Trigonal Ca2InSbO6 from first principles

Ca2InSbO6 was modelled from Mg2InSbO6 (R3; itself a constructed crystal) by replacing Mg by Ca.

We optimised the atoms and lattice with plane-wave r2SCAN in VASP, keeping the symmetry. For comparison we relaxed it with the hybrid HSE06 (VASP), PBEsol (VASP) and the machine-learned potential SevenNet-0+D3(BJ).

Computing times, on virtual CPUs of a shared Intel Xeon server
Method | k-points | One run
r2SCAN (VASP) | 6×6×6 | 4.7 min on 1 CPU
PBEsol (VASP) | 6×6×6 | 2.3 min on 1 CPU
revTPSS (VASP) | 6×6×6 | 8.6 min on 1 CPU
RS-DDH (VASP) | 4×4×4 | 7.9 min on 16 CPUs
HSE06 (VASP) | 3×3×3 | 3 min on 16 CPUs
SevenNet-0+D3(BJ) | n/a | under 1 s on 1 CPU
One run is the wall time to compute the 10-atom cell from scratch, at fixed geometry with those k-points, plus any analysis of its bands, orbitals and charges, which differs between methods. One run of RS-DDH (VASP) leaves out the run for its permittivity. Semilocal runs correct the energies, forces and stresses of HSE06 (VASP) for a coarse k-mesh, and a single run's time leaves them out.

Spin-orbit coupling is left out of the properties listed below, though the crystal holds Sb. The HSE06 k-mesh is coarse, which can put its gap about 0.05 eV off.

The crystal is trigonal (R3). Its primitive cell in extended XYZ format, in Å:
10
Lattice="2.82 1.6281 4.6582 -2.82 1.6281 4.6582 0 -3.2562 4.6582" pbc="T T T"
O -1.556 -0.267 5.399
O 0.547 1.481 5.399
O 1.009 -1.215 5.399
O -1.162 1.978 7.801
O 2.293 0.017 7.801
O -1.132 -1.995 7.801
Ca 0 0 0.34
Ca 0 0 7.34
In 0 0 11.091
Sb 0 0 4.163

Ca has 6 O at 2.31 to 2.53 Å; In has 6 O at 2.13 to 2.20 Å; Sb has 6 O at 1.98 to 2.01 Å.

Band gap (eV): r2SCAN gives 2.93, HSE06 gives 3.91, PBEsol gives 2.27
Formation energy (eV/atom): r2SCAN gives −2.457, HSE06 gives −2.258, PBEsol gives −2.285, SevenNet-0+D3(BJ) gives −2.321
Volume per atom (Å³): r2SCAN gives 12.83, HSE06 gives 12.81, PBEsol gives 12.83, SevenNet-0+D3(BJ) gives 12.96
Mean static permittivity: PBEsol gives 13.6
Bulk modulus (GPa): r2SCAN gives 148, PBEsol gives 141, SevenNet-0+D3(BJ) gives 133
Harmonic-mean electron mass (m_e): r2SCAN gives 0.401, HSE06 gives 0.377, PBEsol gives 0.412

In r2SCAN the gap is indirect; the valence edge is mainly O p; the conduction edge is mainly O p, In s, Sb s and O s.

At 0 K, PBEsol finds no imaginary vibration at the zone centre.